Relaxed crystal structures

Ca2Cu(PO4)2 (C2/m), relaxed in r2SCAN+U+rVV10:
{"group": "C2/m", "cell": {"a": 11.028, "b": 5.024, "c": 6.264, "beta": 108.8}, "sites": [["Ca", "4i", 0.3332, 0, 0.2767], ["Cu", "2a", 0, 0, 0], ["P", "4i", 0.3472, 0, 0.7799], ["O", "4i", 0.211, 0, 0.6146], ["O", "4i", 0.4474, 0, 0.6615], ["O", "8j", 0.1379, 0.2539, 0.0617]]}

Na2Cu(SO4)2 (C2/m), relaxed in r2SCAN+U+rVV10:
{"group": "C2/m", "cell": {"a": 11.087, "b": 4.995, "c": 6.35, "beta": 110.88}, "sites": [["Na", "4i", 0.342, 0, 0.2676], ["Cu", "2a", 0, 0, 0], ["S", "4i", 0.3417, 0, 0.7727], ["O", "4i", 0.2073, 0, 0.6226], ["O", "4i", 0.4348, 0, 0.6592], ["O", "8j", 0.138, 0.2592, 0.0736]]}

Na2Cu(SO4)2 (C2/m), relaxed in r2SCAN+U:
{"group": "C2/m", "cell": {"a": 11.179, "b": 5.007, "c": 6.432, "beta": 110.26}, "sites": [["Na", "4i", 0.3422, 0, 0.27], ["Cu", "2a", 0, 0, 0], ["S", "4i", 0.3435, 0, 0.7755], ["O", "4i", 0.2106, 0, 0.6305], ["O", "4i", 0.4348, 0, 0.6602], ["O", "8j", 0.1364, 0.2596, 0.0734]]}

Na2Cu(SO4)2 (P-1), relaxed in r2SCAN+U+rVV10:
{"group": "P-1", "cell": {"a": 4.659, "b": 5.643, "c": 6.808, "alpha": 75.41, "beta": 85.48, "gamma": 71.82}, "sites": [["Na", "2i", 0.3004, 0.2795, 0.3201], ["Cu", "1a", 0, 0, 0], ["S", "2i", 0.3807, 0.3092, 0.7913], ["O", "2i", 0.2341, 0.2328, 0.9924], ["O", "2i", 0.2351, 0.5779, 0.6913], ["O", "2i", 0.3001, 0.7107, 0.1641], ["O", "2i", 0.3726, 0.1328, 0.6681]]}

Na2Cu(SO4)2 (P-1), relaxed in r2SCAN+U+rVV10:
{"group": "P-1", "cell": {"a": 4.663, "b": 5.563, "c": 6.645, "alpha": 95.33, "beta": 91.86, "gamma": 73.6}, "sites": [["Na", "2i", 0.2804, 0.4227, 0.3107], ["Cu", "1a", 0, 0, 0], ["S", "2i", 0.6186, 0.8017, 0.2172], ["O", "2i", 0.775, 0.757, 0.016], ["O", "2i", 0.7498, 0.5874, 0.3371], ["O", "2i", 0.3006, 0.7987, 0.1756], ["O", "2i", 0.6421, 0.0412, 0.3133]]}

Na2CuCr2O8 (P-1), relaxed in r2SCAN+U+rVV10:
{"group": "P-1", "cell": {"a": 5.115, "b": 5.317, "c": 6.823, "alpha": 109.6, "beta": 98.94, "gamma": 71.54}, "sites": [["Na", "2i", 0.2544, 0.516, 0.3437], ["Cu", "1a", 0, 0, 0], ["Cr", "2i", 0.6201, 0.8257, 0.2168], ["O", "2i", 0.7775, 0.7714, 0.0029], ["O", "2i", 0.7821, 0.5851, 0.3243], ["O", "2i", 0.2939, 0.8112, 0.1577], ["O", "2i", 0.6314, 0.1267, 0.3735]]}

CuCr2O6(OH)2 (P21/c), relaxed in r2SCAN+U+rVV10:
{"group": "P2_1/c", "cell": {"a": 5.219, "b": 7.79, "c": 9.006, "beta": 123.09}, "sites": [["H", "4e", 1.0094, 0.3571, 0.0545], ["Cu", "2a", 0, 0, 0], ["Cr", "4e", 0.3745, 0.2935, 0.347], ["O", "4e", 0.1833, 0.4163, 0.1593], ["O", "4e", 0.2517, 0.1034, 0.2956], ["O", "4e", 0.3064, 0.3683, 0.492], ["O", "4e", 0.7478, 0.2969, 0.4282]]}

Cu(HSO4)2 (P-1), relaxed in r2SCAN+U+rVV10:
{"group": "P-1", "cell": {"a": 4.67, "b": 5.14, "c": 6.191, "alpha": 93.14, "beta": 93.92, "gamma": 68.75}, "sites": [["Cu", "1a", 0, 0, 0], ["H", "2i", 0.4186, 0.2852, 0.5732], ["S", "2i", 0.4045, 0.3324, 0.235], ["O", "2i", 0.2296, 0.2493, 0.0591], ["O", "2i", 0.2869, 0.2639, 0.4443], ["O", "2i", 0.3466, 0.6318, 0.236], ["O", "2i", 0.7363, 0.1679, 0.2394]]}
